Relaxed structures from a DFT study of P substituting for Sc at the Σ5 (210)[001] symmetric tilt grain boundary in L12 Al3Sc

They can include metastable forms and reference structures, such as a clean host or a free molecule. Learned potentials proposed many of the starting structures, and made any amorphous part.

A slab (126 Al, 1 P and 41 Sc atoms), relaxed in r2SCAN with the first 24 atoms held:
168
Lattice="12.2598 0 0 0 9.1379 0 0 0 38.92" pbc="T T F"
Al 0.001 6.84 17.536
Al 4.088 6.84 17.536
Al 8.174 6.84 17.536
Al 2.044 8.568 18.208
Al 6.131 8.568 18.208
Al 10.217 8.568 18.208
Sc 0.001 3.914 18.576
Sc 4.088 3.914 18.576
Sc 8.174 3.914 18.576
Al 2.044 6.105 19.265
Al 6.131 6.105 19.265
Al 10.217 6.105 19.265
Al 2.044 1.536 19.653
Al 6.131 1.536 19.653
Al 10.217 1.536 19.653
Sc 0.001 8.483 20.342
Sc 4.088 8.483 20.342
Sc 8.174 8.483 20.342
Al 2.044 3.999 20.71
Al 6.131 3.999 20.71
Al 10.217 3.999 20.71
Al 0.001 2.271 21.382
Al 4.088 2.271 21.382
Al 8.174 2.271 21.382
Al 2.038 7.72 6.491
Al 6.125 7.72 6.491
Al 10.211 7.72 6.491
Sc 4.083 0.464 7.273
Sc 8.169 0.464 7.273
Sc 12.256 0.464 7.273
Al 2.037 5.133 7.479
Al 6.124 5.133 7.479
Al 10.211 5.133 7.479
Al 4.082 6.811 8.111
Al 8.169 6.811 8.111
Al 12.256 6.811 8.111
Al 2.041 2.31 8.267
Al 6.128 2.31 8.267
Al 10.214 2.31 8.267
Al 2.04 8.658 9.119
Al 6.127 8.658 9.119
Al 10.213 8.658 9.119
Sc 4.083 4.13 9.239
Sc 8.17 4.13 9.239
Sc 12.256 4.13 9.239
Al 4.083 1.379 10.037
Al 8.17 1.379 10.037
Al 12.257 1.379 10.037
Al 2.039 5.966 10.127
Al 6.126 5.966 10.127
Al 10.213 5.966 10.127
Al 2.04 3.199 11.014
Al 6.127 3.199 11.014
Al 10.214 3.199 11.014
Sc 4.083 7.789 11.017
Sc 8.17 7.789 11.017
Sc 12.256 7.789 11.017
Al 2.041 0.477 11.906
Al 6.127 0.477 11.905
Al 10.214 0.477 11.906
Al 4.083 5.046 11.952
Al 8.17 5.046 11.952
Al 12.256 5.046 11.952
Sc 4.084 2.299 12.839
Sc 8.171 2.299 12.838
Sc 12.257 2.299 12.839
Al 2.041 6.866 12.859
Al 6.128 6.866 12.859
Al 10.214 6.866 12.859
Al 2.041 4.128 13.799
Al 6.128 4.128 13.799
Al 10.214 4.128 13.799
Al 4.084 8.695 13.765
Al 8.17 8.695 13.765
Al 12.257 8.695 13.765
Al 2.04 1.369 14.644
Al 6.127 1.369 14.644
Al 10.213 1.369 14.645
Sc 4.085 5.964 14.721
Sc 8.171 5.964 14.72
Sc 12.258 5.964 14.721
Al -0.001 3.231 15.619
Al 4.086 3.231 15.619
Al 8.173 3.232 15.619
Al 2.041 7.781 15.586
Al 6.128 7.78 15.586
Al 10.214 7.781 15.586
Sc 0 0.466 16.506
Sc 4.087 0.466 16.505
Sc 8.173 0.467 16.506
Al 2.043 5.036 16.597
Al 6.129 5.037 16.596
Al 10.215 5.037 16.597
Al 2.043 2.368 17.193
Al 6.13 2.368 17.193
Al 10.217 2.369 17.192
Al 2.044 6.942 21.724
Al 6.13 6.942 21.727
Al 10.217 6.941 21.727
Al 2.043 0.471 22.322
Al 6.129 0.472 22.318
Al 10.213 0.47 22.322
Sc -0.001 5.039 22.413
Sc 4.09 5.042 22.407
Sc 8.171 5.039 22.405
Al 2.042 3.214 23.333
Al 6.129 3.216 23.331
Al 10.21 3.215 23.327
Al 0.001 7.806 23.3
Al 4.084 7.805 23.302
Al 8.175 7.803 23.302
Sc 4.09 1.397 24.199
Sc 8.168 1.399 24.198
Sc 12.254 1.399 24.199
Al 2.044 5.947 24.269
Al 6.13 5.945 24.276
Al 10.213 5.942 24.274
Al 4.089 4.135 25.139
Al 12.251 4.133 25.149
Al 2.044 8.704 25.122
Al 6.129 8.701 25.13
Al 10.211 8.699 25.123
Al 8.172 4.132 25.153
Al 2.041 2.294 26.047
Al 6.137 2.291 26.055
Al 10.203 2.302 26.053
Sc 0.001 6.875 26.08
Sc 4.078 6.877 26.096
Sc 8.181 6.868 26.091
Al 0.002 0.483 26.956
Al 4.096 0.485 26.97
Al 8.157 0.474 26.969
Al 2.043 5.033 26.984
Al 10.212 5.045 27.019
Al 6.136 5.057 27.006
Sc 4.108 3.219 27.855
Sc 8.164 3.221 27.911
Sc 12.239 3.216 27.872
Al 2.035 7.79 27.906
Al 6.129 7.788 27.917
Al 10.227 7.759 27.919
Al 10.205 1.38 28.741
Al 2.043 1.437 28.817
Al 6.132 1.4 28.821
Al 0.023 5.957 28.89
Al 4.062 5.957 28.894
Al 8.186 5.955 28.877
Al 2.079 4.113 29.675
Sc 0.017 8.749 29.672
Sc 4.041 8.715 29.705
Sc 8.202 8.692 29.705
Al 6.114 4.099 29.776
Al 10.198 4.078 29.819
Al 10.284 6.821 30.685
Al 6.13 6.915 30.657
Al 8.188 2.237 30.838
Al 4.104 2.266 30.767
Al 12.237 2.297 30.752
Al 1.99 6.853 30.764
Al 6.104 0.554 31.445
Al 10.249 0.557 31.378
Al 2.024 0.603 31.512
Al 12.219 4.942 31.468
Sc 4.13 5.065 31.645
Sc 8.103 5.056 31.6
Al 1.999 3.202 32.243
Al 6.153 3.127 32.395
P 1.799 5.562 32.893

A slab (126 Al and 42 Sc atoms), relaxed in r2SCAN with the first 24 atoms held:
168
Lattice="12.2598 0 0 0 9.1379 0 0 0 38.92" pbc="T T F"
Al 0.001 6.84 17.536
Al 4.088 6.84 17.536
Al 8.174 6.84 17.536
Al 2.044 8.568 18.208
Al 6.131 8.568 18.208
Al 10.217 8.568 18.208
Sc 0.001 3.914 18.576
Sc 4.088 3.914 18.576
Sc 8.174 3.914 18.576
Al 2.044 6.105 19.265
Al 6.131 6.105 19.265
Al 10.217 6.105 19.265
Al 2.044 1.536 19.653
Al 6.131 1.536 19.653
Al 10.217 1.536 19.653
Sc 0.001 8.483 20.342
Sc 4.088 8.483 20.342
Sc 8.174 8.483 20.342
Al 2.044 3.999 20.71
Al 6.131 3.999 20.71
Al 10.217 3.999 20.71
Al 0.001 2.271 21.382
Al 4.088 2.271 21.382
Al 8.174 2.271 21.382
Al 2.038 7.719 6.491
Al 6.125 7.719 6.491
Al 10.211 7.719 6.491
Sc 4.083 0.463 7.272
Sc 8.169 0.463 7.272
Sc 12.256 0.463 7.272
Al 2.038 5.133 7.479
Al 6.124 5.132 7.479
Al 10.211 5.132 7.479
Al 4.082 6.811 8.111
Al 8.169 6.811 8.111
Al 12.256 6.81 8.111
Al 2.041 2.309 8.267
Al 6.128 2.309 8.267
Al 10.214 2.309 8.267
Al 2.04 8.657 9.119
Al 6.127 8.658 9.119
Al 10.213 8.658 9.119
Sc 4.083 4.129 9.238
Sc 8.17 4.129 9.238
Sc 12.256 4.129 9.238
Al 4.083 1.378 10.036
Al 8.17 1.378 10.037
Al 12.257 1.378 10.037
Al 2.039 5.965 10.127
Al 6.126 5.965 10.127
Al 10.213 5.965 10.126
Al 2.041 3.198 11.014
Al 6.127 3.198 11.014
Al 10.214 3.198 11.014
Sc 4.083 7.788 11.017
Sc 8.17 7.788 11.017
Sc 12.256 7.788 11.017
Al 2.041 0.476 11.905
Al 6.128 0.476 11.905
Al 10.214 0.476 11.905
Al 4.083 5.046 11.951
Al 8.17 5.046 11.951
Al 12.257 5.046 11.952
Sc 4.084 2.299 12.838
Sc 8.171 2.299 12.838
Sc 12.257 2.298 12.838
Al 2.041 6.865 12.858
Al 6.128 6.866 12.858
Al 10.214 6.865 12.858
Al 2.042 4.128 13.799
Al 6.128 4.128 13.799
Al 10.215 4.128 13.799
Al 4.084 8.695 13.765
Al 8.171 8.695 13.765
Al 12.257 8.694 13.765
Al 2.041 1.369 14.644
Al 6.127 1.369 14.644
Al 10.213 1.369 14.645
Sc 4.085 5.964 14.72
Sc 8.171 5.964 14.72
Sc 12.258 5.963 14.721
Al -0.001 3.231 15.618
Al 4.086 3.232 15.618
Al 8.172 3.231 15.619
Al 2.041 7.78 15.586
Al 6.128 7.78 15.586
Al 10.214 7.78 15.586
Sc 0 0.466 16.506
Sc 4.087 0.466 16.505
Sc 8.173 0.466 16.506
Al 2.043 5.036 16.596
Al 6.129 5.036 16.595
Al 10.215 5.037 16.596
Al 2.044 2.369 17.192
Al 6.13 2.369 17.192
Al 10.217 2.37 17.192
Al 2.041 6.941 21.726
Al 6.131 6.942 21.726
Al 10.217 6.939 21.727
Al 2.043 0.47 22.323
Al 6.129 0.471 22.32
Al 10.215 0.471 22.323
Sc 4.089 5.04 22.408
Sc 8.171 5.037 22.411
Sc 12.259 5.037 22.417
Al 2.042 3.213 23.334
Al 6.128 3.213 23.335
Al 10.211 3.213 23.332
Al 4.085 7.805 23.297
Al 8.174 7.803 23.303
Al 12.258 7.805 23.299
Sc 4.086 1.399 24.199
Sc 8.172 1.397 24.202
Sc 12.256 1.4 24.201
Al 2.042 5.941 24.271
Al 6.13 5.94 24.277
Al 10.213 5.938 24.276
Al 4.084 4.131 25.145
Al 2.043 8.699 25.117
Al 6.13 8.701 25.128
Al 10.212 8.698 25.126
Al 8.174 4.127 25.158
Al 12.254 4.13 25.158
Al 2.042 2.296 26.065
Al 6.136 2.292 26.061
Al 10.209 2.3 26.068
Sc 4.081 6.87 26.078
Sc 8.176 6.863 26.082
Sc 12.254 6.873 26.075
Al 0.001 0.485 26.95
Al 4.09 0.48 26.966
Al 8.167 0.473 26.979
Al 2.041 5.04 27.012
Al 10.216 5.036 27.034
Al 6.132 5.051 27.005
Sc 4.095 3.218 27.875
Sc 8.175 3.22 27.918
Sc 12.25 3.205 27.89
Al 2.045 7.768 27.895
Al 6.131 7.78 27.907
Al 10.208 7.761 27.91
Al 6.133 1.398 28.813
Al 10.199 1.405 28.824
Al 2.053 1.433 28.851
Al -0.001 5.933 28.883
Al 4.081 5.946 28.866
Al 8.173 5.95 28.871
Sc 0.008 8.748 29.622
Sc 4.065 8.703 29.681
Sc 8.188 8.686 29.708
Al 2.078 4.104 29.768
Al 6.113 4.086 29.772
Al 10.239 4.088 29.89
Al 2.011 6.847 30.613
Al 6.112 6.902 30.641
Al 10.304 6.774 30.67
Al 8.205 2.24 30.836
Al 0.041 2.323 30.79
Al 4.082 2.251 30.755
Al 6.105 0.562 31.431
Al 10.264 0.513 31.489
Al 2.029 0.604 31.554
Sc 4.107 5.05 31.639
Sc 8.088 5.062 31.59
Al 0.247 4.997 31.682
Al 6.137 3.138 32.388
Al 2.087 3.153 32.461
Sc 0.065 7.825 32.496
